Relaxed structures: Pm-3m HoMg(110) on Cmce P(010)

3 cells of HoMg(110) on 4 of P(010), with [1-11] along [100]; the film is strained by +0.9% and −2.7% in the plane and +0.7% along its normal. The learned potential PET-MAD placed the film on the substrate, for up to three pairs of terminations. DFT then relaxed up to 6 Å on each side of the interface, with the rest of the substrate held and the rest of the film rigid, and the same atoms of each slab alone.

The interface (15 Ho, 15 Mg and 80 P atoms), relaxed in r2SCAN+rVV10:
110
Lattice="6.5743 0 0 0 8.9673 0 0 0 50.4" pbc="T T F"
P 3.279 0.436 6.909
P 6.566 0.436 6.909
P 1.636 1.893 6.916
P 4.923 1.893 6.916
P 3.279 4.92 6.909
P 6.566 4.92 6.909
P 1.636 6.376 6.916
P 4.923 6.376 6.916
P 1.636 2.674 9.006
P 4.923 2.674 9.006
P 3.278 4.137 9.001
P 6.565 4.137 9.001
P 1.636 7.158 9.006
P 4.923 7.158 9.006
P 3.278 8.621 9.001
P 6.565 8.621 9.001
P 1.644 0.387 12.221
P 4.931 0.387 12.221
P 0 1.855 12.221
P 3.287 1.855 12.221
P 1.644 4.871 12.221
P 4.931 4.871 12.221
P 0 6.339 12.221
P 3.287 6.339 12.221
P 0 2.629 14.332
P 3.287 2.629 14.332
P 1.644 4.097 14.332
P 4.931 4.097 14.332
P 0 7.112 14.332
P 3.287 7.112 14.332
P 1.644 8.58 14.332
P 4.931 8.58 14.332
P 0 0.387 17.551
P 3.287 0.387 17.551
P 1.644 1.855 17.551
P 4.931 1.855 17.551
P 0 4.871 17.551
P 3.287 4.871 17.551
P 1.644 6.339 17.551
P 4.931 6.339 17.551
P 1.644 2.629 19.662
P 4.931 2.629 19.662
P 0 4.097 19.662
P 3.287 4.097 19.662
P 1.644 7.112 19.662
P 4.931 7.112 19.662
P 0 8.58 19.662
P 3.287 8.58 19.662
P 1.644 0.387 22.881
P 4.931 0.387 22.881
P 0 1.855 22.881
P 3.287 1.855 22.881
P 1.644 4.871 22.881
P 4.931 4.871 22.881
P 0 6.339 22.881
P 3.287 6.339 22.881
P 0 2.629 24.992
P 3.287 2.629 24.992
P 1.644 4.097 24.992
P 4.931 4.097 24.992
P 0 7.112 24.992
P 3.287 7.112 24.992
P 1.644 8.58 24.992
P 4.931 8.58 24.992
P 3.261 0.442 28.216
P 6.569 0.411 28.213
P 1.591 1.885 28.166
P 4.946 1.89 28.173
P 0.009 4.949 28.159
P 3.234 4.93 28.175
P 1.613 6.408 28.233
P 4.912 6.386 28.217
P 4.923 2.664 30.339
P 3.247 4.153 30.337
P 1.579 2.591 30.416
P 0.009 4.216 30.411
P 4.912 7.147 30.364
P 3.266 8.681 30.371
P 6.526 8.677 30.526
P 1.655 7.11 30.565
Ho 6.402 1.767 32.472
Ho 1.751 4.993 32.478
Mg 3.071 1.894 32.657
Mg 5.073 4.85 32.675
Ho 3.953 7.836 32.896
Mg 0.665 7.826 33.045
Mg 5.222 0.465 35.316
Mg 0.688 3.395 35.258
Ho 3.97 3.389 35.334
Ho 1.905 0.426 35.415
Mg 2.712 6.31 35.364
Ho 6.022 6.349 35.439
Mg 2.867 1.895 38.027
Ho 6.154 1.895 38.027
Ho 1.771 4.884 38.027
Mg 5.058 4.884 38.027
Mg 0.675 7.873 38.027
Ho 3.963 7.873 38.027
Mg 5.066 0.396 40.676
Mg 0.683 3.385 40.676
Mg 2.874 6.375 40.676
Ho 1.774 0.395 40.781
Ho 3.966 3.384 40.781
Ho 6.157 6.373 40.781
Ho 6.165 1.888 43.309
Ho 1.782 4.877 43.309
Ho 3.974 7.866 43.309
Mg 2.882 1.889 43.49
Mg 5.073 4.878 43.49
Mg 0.69 7.867 43.49

The strained slab of Pm-3m HoMg(110) alone (15 Ho and 15 Mg atoms), relaxed in r2SCAN+rVV10:
30
Lattice="6.5743 0 0 0 8.9673 0 0 0 24" pbc="T T F"
Mg 2.817 1.864 6.547
Mg 5.008 4.853 6.546
Mg 0.626 7.843 6.547
Ho 6.105 1.865 6.872
Ho 1.721 4.853 6.872
Ho 3.913 7.842 6.872
Ho 1.721 0.37 9.242
Ho 3.913 3.359 9.241
Ho 6.103 6.348 9.241
Mg 5.008 0.37 9.428
Mg 0.627 3.359 9.429
Mg 2.815 6.347 9.429
Mg 2.812 1.868 12.003
Ho 6.099 1.868 12.003
Ho 1.716 4.857 12.003
Mg 5.003 4.857 12.003
Mg 0.62 7.846 12.003
Ho 3.908 7.846 12.003
Mg 5.011 0.369 14.652
Mg 0.628 3.359 14.652
Mg 2.819 6.348 14.652
Ho 1.719 0.368 14.757
Ho 3.911 3.357 14.757
Ho 6.102 6.347 14.757
Ho 6.11 1.861 17.285
Ho 1.727 4.85 17.285
Ho 3.918 7.839 17.285
Mg 2.826 1.862 17.466
Mg 5.018 4.851 17.466
Mg 0.635 7.84 17.466
